Relaxed point defects in Y3Ni4Si4 (Immm)

Each is one defect in a periodic cell, named by the atoms that it adds and removes. Nearby atoms may have rearranged, and its site needn't be the most stable one. Unless it was free, the lattice is the bulk crystal's, which may come from another functional.

One Y vacancy (Ni36Si36Y26), relaxed in r2SCAN:
98
Lattice="11.9199 0 0 -5.9599 -5.9842 11.464 0 -23.9367 22.9279" pbc="T T T"
Y -0.001 -2 3.413
Y 3.974 -2 3.413
Y 7.947 -1.985 3.422
Si 1.987 -3.979 4.565
Si 5.959 -3.987 4.551
Si 9.934 -3.987 4.551
Ni -0.002 -3.99 5.717
Ni 3.975 -3.99 5.717
Ni 7.947 -3.985 5.715
Ni 1.987 -5.984 5.756
Ni 5.955 -5.984 5.755
Ni 9.938 -5.984 5.755
Si 0.004 -5.984 6.925
Si 3.969 -5.984 6.925
Si 7.947 -5.984 6.913
Y 5.958 -7.987 8.047
Y 9.935 -7.987 8.047
Y 1.987 -7.978 8.052
Ni -0.018 -5.984 9.208
Ni 3.991 -5.984 9.208
Ni 7.947 -5.984 9.198
Si 0.018 -7.974 10.27
Si 3.955 -7.974 10.27
Si 7.947 -7.984 10.269
Y 5.949 -9.98 11.448
Y 9.944 -9.98 11.448
Y 1.987 -9.967 11.463
Y -1.993 -5.984 11.456
Y 5.966 -5.984 11.456
Si -0.002 -11.968 12.635
Si 3.975 -11.968 12.635
Si 7.947 -11.968 12.663
Si -3.973 -7.984 12.66
Si 0.002 -7.979 12.658
Si 3.971 -7.979 12.658
Ni 0.015 -13.959 13.727
Ni 3.958 -13.959 13.727
Ni 7.947 -13.965 13.74
Ni -3.973 -9.972 13.74
Ni 0.015 -9.977 13.727
Ni 3.958 -9.977 13.727
Y -1.987 -11.968 14.878
Y 1.987 -11.968 14.882
Y 5.961 -11.968 14.878
Si -0.001 -13.966 16.015
Si 3.974 -13.966 16.015
Si 7.947 -13.974 16.029
Ni -0.004 -15.962 17.218
Ni 3.977 -15.962 17.218
Ni 7.947 -15.983 17.247
Ni -1.985 -13.962 17.181
Ni 1.987 -13.967 17.179
Ni 5.958 -13.962 17.181
Si -1.99 -15.964 18.377
Si 1.987 -15.967 18.386
Si 5.963 -15.964 18.377
Y -0.008 -17.953 19.517
Y 3.981 -17.953 19.517
Ni 5.988 -19.951 20.65
Ni 9.905 -19.951 20.65
Ni -2.015 -15.954 20.65
Ni 5.988 -15.954 20.65
Ni 1.987 -19.948 20.668
Ni 1.987 -15.957 20.668
Si 1.987 -21.936 21.733
Si 5.978 -21.947 21.734
Si 9.915 -21.947 21.734
Si -2.017 -17.953 21.704
Si 1.987 -17.953 21.734
Si 5.99 -17.953 21.704
Y 7.947 -19.954 22.927
Y -0.011 -19.941 22.912
Y 3.984 -19.941 22.912
Y 7.947 -23.937 22.953
Si -1.989 -21.942 24.122
Si 1.987 -21.936 24.124
Si 5.962 -21.942 24.122
Ni -1.943 -23.937 25.197
Ni 1.987 -23.937 25.195
Ni 5.916 -23.937 25.197
Y -0.001 -21.936 26.341
Y 3.974 -21.936 26.341
Y -3.973 -21.952 26.35
Si -1.975 -23.937 27.485
Si 1.987 -23.937 27.472
Si 5.949 -23.937 27.485
Ni -3.973 -23.937 28.635
Ni -1.983 -25.927 28.681
Ni 1.987 -25.906 28.711
Ni 5.956 -25.927 28.681
Ni 0.016 -23.937 28.657
Ni 3.957 -23.937 28.657
Si -3.973 -25.922 29.85
Si 0.003 -25.926 29.841
Si 3.97 -25.926 29.841
Y -1.985 -27.918 30.975
Y 1.987 -27.927 30.98
Y 5.958 -27.918 30.975

One Ni vacancy (Ni35Si36Y27), relaxed in r2SCAN:
98
Lattice="11.9199 0 0 -5.9599 -5.9842 11.464 0 -23.9367 22.9279" pbc="T T T"
Y 3.976 -1.986 3.419
Y 7.944 -1.986 3.419
Y 0 -1.989 3.472
Si 1.994 -4.009 4.535
Si 5.96 -3.985 4.538
Si 9.926 -4.009 4.535
Ni 5.96 -5.984 5.75
Ni 0 -4.021 5.695
Ni 3.973 -3.987 5.711
Ni 7.947 -3.987 5.711
Ni 1.986 -5.984 5.755
Ni 9.933 -5.984 5.755
Si 0 -5.984 6.932
Si 3.973 -5.984 6.922
Si 7.947 -5.984 6.922
Y 1.989 -7.973 8.047
Y 9.931 -7.973 8.047
Y 5.96 -7.971 8.055
Ni 0 -5.984 9.214
Ni 3.983 -5.984 9.207
Ni 7.937 -5.984 9.207
Si 0 -7.991 10.251
Si 3.976 -7.975 10.284
Si 7.944 -7.975 10.284
Y -1.982 -9.971 11.457
Y 1.982 -9.971 11.457
Y 5.96 -9.977 11.462
Si 0 -11.968 12.64
Si 3.962 -11.968 12.651
Si 7.958 -11.968 12.651
Si -3.98 -7.972 12.68
Si 0 -7.98 12.651
Si 3.98 -7.972 12.68
Ni 0 -13.96 13.718
Ni 3.978 -13.962 13.723
Ni 7.942 -13.962 13.723
Ni -3.978 -9.975 13.723
Ni 0 -9.977 13.718
Ni 3.978 -9.975 13.723
Y -1.974 -11.968 14.872
Y 1.974 -11.968 14.872
Y 5.96 -11.968 14.857
Si 0 -13.968 16.002
Si 3.966 -13.943 15.999
Si 7.954 -13.943 15.999
Ni 0 -15.959 17.213
Ni 3.933 -15.918 17.219
Ni 7.986 -15.918 17.219
Ni -1.987 -13.965 17.175
Ni 1.987 -13.965 17.175
Ni 5.96 -13.931 17.159
Si 5.96 -15.927 18.294
Si -1.967 -15.953 18.397
Si 1.967 -15.953 18.397
Y 0 -17.953 19.519
Y 3.979 -17.953 19.465
Y 7.941 -17.953 19.465
Ni 5.96 -19.93 20.591
Ni 5.96 -15.975 20.591
Ni 1.997 -19.952 20.676
Ni 9.923 -19.952 20.676
Ni -1.997 -15.953 20.676
Ni 1.997 -15.953 20.676
Si 1.984 -21.946 21.748
Si 5.96 -21.93 21.715
Si 9.936 -21.946 21.748
Si -2.002 -17.953 21.726
Si 2.002 -17.953 21.726
Si 5.96 -17.953 21.71
Y 0 -23.937 22.94
Y 3.963 -23.937 22.945
Y 7.957 -23.937 22.945
Y 3.978 -19.95 22.921
Y 7.942 -19.95 22.921
Y 0 -19.944 22.926
Si -1.98 -21.949 24.144
Si 1.98 -21.949 24.144
Si 5.96 -21.941 24.115
Ni 5.96 -23.937 25.178
Ni -1.898 -23.937 25.263
Ni 1.898 -23.937 25.263
Y -3.976 -21.951 26.347
Y 3.976 -21.951 26.347
Y 0 -21.948 26.4
Si 5.96 -23.937 27.465
Si -1.983 -23.937 27.568
Si 1.983 -23.937 27.568
Ni -3.986 -23.937 28.65
Ni 3.986 -23.937 28.65
Ni -2.026 -25.971 28.683
Ni 2.026 -25.971 28.683
Ni 5.96 -25.931 28.677
Si 0 -25.962 29.758
Si -3.993 -25.936 29.861
Si 3.993 -25.936 29.861
Y -1.989 -27.932 30.975
Y 1.989 -27.932 30.975
Y 5.96 -27.934 30.983

One Si vacancy (Ni36Si35Y27), relaxed in r2SCAN:
98
Lattice="11.9199 0 0 -5.9599 -5.9842 11.464 0 -23.9367 22.9279" pbc="T T T"
Y 0 -2 3.411
Y 3.972 -2 3.421
Y 7.947 -2 3.421
Si 1.987 -3.995 4.545
Si 5.96 -3.995 4.548
Si 9.933 -3.995 4.545
Ni 0 -3.983 5.721
Ni 3.974 -3.988 5.714
Ni 7.945 -3.988 5.714
Ni 1.988 -5.984 5.756
Ni 5.96 -5.984 5.766
Ni 9.932 -5.984 5.756
Si 0 -5.984 6.915
Si 3.974 -5.984 6.925
Si 7.946 -5.984 6.925
Y 1.98 -7.981 8.051
Y 5.96 -7.993 8.055
Y 9.94 -7.981 8.051
Ni 0 -5.984 9.216
Ni 3.963 -5.984 9.204
Ni 7.956 -5.984 9.204
Si 0 -7.985 10.3
Si 3.97 -7.985 10.268
Si 7.949 -7.985 10.268
Y 5.96 -9.981 11.441
Y -1.966 -9.976 11.486
Y 1.966 -9.976 11.486
Y 5.96 -5.984 11.452
Si 0 -11.968 12.679
Si 3.976 -11.968 12.655
Si 7.943 -11.968 12.655
Si -3.971 -7.985 12.657
Si 0 -7.966 12.677
Si 3.971 -7.985 12.657
Ni 0 -13.966 13.729
Ni 3.979 -13.962 13.723
Ni 7.941 -13.962 13.723
Ni -3.979 -9.975 13.723
Ni 0 -9.971 13.729
Ni 3.979 -9.975 13.723
Y -1.993 -11.968 14.874
Y 1.993 -11.968 14.874
Y 5.96 -11.968 14.882
Si 0 -13.957 16.011
Si 3.973 -13.957 16.009
Si 7.947 -13.957 16.009
Ni 0 -15.952 17.227
Ni 3.972 -15.956 17.205
Ni 7.948 -15.956 17.205
Ni -1.986 -13.964 17.178
Ni 1.986 -13.964 17.178
Ni 5.96 -13.97 17.185
Si 5.96 -15.975 18.349
Si -1.991 -15.959 18.387
Si 1.991 -15.959 18.387
Y 0 -17.953 19.516
Y 3.994 -17.953 19.497
Y 7.926 -17.953 19.497
Ni 5.96 -19.955 20.624
Ni 5.96 -15.95 20.624
Ni 2.07 -19.942 20.668
Ni 9.85 -19.942 20.668
Ni -2.07 -15.963 20.668
Ni 2.07 -15.963 20.668
Si 1.99 -21.936 21.732
Si 9.93 -21.936 21.732
Si -2.022 -17.953 21.728
Si 2.022 -17.953 21.728
Si 5.96 -21.936 21.763
Y 3.964 -23.937 22.938
Y 7.955 -23.937 22.938
Y -3.994 -19.945 22.95
Y 0 -19.94 22.905
Y 3.994 -19.945 22.95
Si 5.96 -21.955 24.141
Si -1.989 -21.936 24.121
Si 1.989 -21.936 24.121
Ni -1.964 -23.937 25.185
Ni 1.964 -23.937 25.185
Ni 5.96 -23.937 25.206
Y -3.972 -21.937 26.349
Y 0 -21.937 26.339
Y 3.972 -21.937 26.349
Si -1.996 -23.937 27.467
Si 1.996 -23.937 27.467
Si 5.96 -23.937 27.485
Ni -3.973 -23.937 28.647
Ni 0 -23.937 28.605
Ni 3.973 -23.937 28.647
Ni -1.988 -25.933 28.669
Ni 1.988 -25.933 28.669
Ni 5.96 -25.937 28.691
Si 0 -25.914 29.813
Si -3.969 -25.93 29.851
Si 3.969 -25.93 29.851
Y -1.98 -27.924 30.979
Y 1.98 -27.924 30.979
Y 5.96 -27.912 30.982
